Relaxed crystal structures

Fe6Pd (P-3m1), relaxed in r2SCAN:
{"group": "P-3m1", "cell": {"a": 2.632, "c": 14.796}, "sites": [["Fe", "2c", 0, 0, 0.2903], ["Fe", "2d", "1/3", "2/3", 0.1489], ["Fe", "2d", "1/3", "2/3", 0.5698], ["Pd", "1a", 0, 0, 0]]}

Fe6Pd (I4/mmm), relaxed in r2SCAN:
{"group": "I4/mmm", "cell": {"a": 2.882, "c": 20.795}, "sites": [["Pd", "2a", 0, 0, 0], ["Fe", "4e", 0, 0, 0.4199], ["Fe", "4e", 0, 0, 0.1471], ["Fe", "4e", 0, 0, 0.2844]]}

Fe6Pd (C2/m), relaxed in r2SCAN:
{"group": "C2/m", "cell": {"a": 8.778, "b": 4.118, "c": 4.815, "beta": 95.63}, "sites": [["Pd", "2a", 0, 0, 0], ["Fe", "4i", 0.2906, 0, 0.1456], ["Fe", "4i", 0.5762, 0, 0.2985], ["Fe", "4i", 0.8529, 0, 0.4329]]}

Fe6Pd (P4/nmm), relaxed in r2SCAN:
{"group": "P4/nmm", "origin": 2, "cell": {"a": 2.875, "c": 20.833}, "sites": [["Pd", "2c", 0.25, 0.25, 0.0478], ["Fe", "2c", 0.25, 0.25, 0.8767], ["Fe", "2c", 0.25, 0.25, 0.1922], ["Fe", "2c", 0.25, 0.25, 0.7396], ["Fe", "2c", 0.25, 0.25, 0.329], ["Fe", "2c", 0.25, 0.25, 0.6025], ["Fe", "2c", 0.25, 0.25, 0.4657]]}

Fe6Pd (R-3), relaxed in r2SCAN:
{"group": "R-3", "cell": {"a": 10.809, "c": 2.572}, "sites": [["Pd", "3a", 0, 0, 0], ["Fe", "18f", 0.2444, 0.0505, 0.3469]]}

Fe6Pd (C2/m), relaxed in r2SCAN:
{"group": "C2/m", "cell": {"a": 20.68, "b": 2.909, "c": 5.812, "beta": 98.1}, "sites": [["Pd", "4i", 0.142, 0, 0.0697], ["Fe", "2a", 0, 0, 0], ["Fe", "2c", 0, 0, 0.5], ["Fe", "4i", 0.1425, 0, 0.5722], ["Fe", "4i", 0.2836, 0, 0.152], ["Fe", "4i", 0.2852, 0, 0.6321], ["Fe", "4i", 0.4314, 0, 0.2248], ["Fe", "4i", 0.4315, 0, 0.707]]}

Fe6Pd (Cmmm), relaxed in r2SCAN:
{"group": "Cmmm", "cell": {"a": 40.847, "b": 5.831, "c": 2.906}, "sites": [["Pd", "4g", 0.071, 0, 0], ["Pd", "4g", 0.2128, 0, 0], ["Fe", "2a", 0, 0, 0], ["Fe", "2b", 0.5, 0, 0], ["Fe", "4g", 0.1422, 0, 0], ["Fe", "4g", 0.286, 0, 0], ["Fe", "4g", 0.358, 0, 0], ["Fe", "4g", 0.429, 0, 0], ["Fe", "8q", 0.0343, 0.2588, 0.5], ["Fe", "8q", 0.1078, 0.2584, 0.5], ["Fe", "8q", 0.1764, 0.2614, 0.5], ["Fe", "4f", 0.25, 0.25, 0.5]]}

Fe6Pd (Pmmm), relaxed in r2SCAN:
{"group": "Pmmm", "cell": {"a": 20.37, "b": 5.853, "c": 2.902}, "sites": [["Pd", "2i", 0.0713, 0, 0], ["Pd", "2i", 0.3576, 0, 0], ["Fe", "2i", 0.2152, 0, 0], ["Fe", "1b", 0.5, 0, 0], ["Fe", "2k", 0.0741, 0.5, 0], ["Fe", "2k", 0.2155, 0.5, 0], ["Fe", "2k", 0.3578, 0.5, 0], ["Fe", "1f", 0.5, 0.5, 0], ["Fe", "2n", 0, 0.2734, 0.5], ["Fe", "4z", 0.1467, 0.2567, 0.5], ["Fe", "4z", 0.284, 0.2588, 0.5], ["Fe", "4z", 0.4313, 0.2586, 0.5]]}
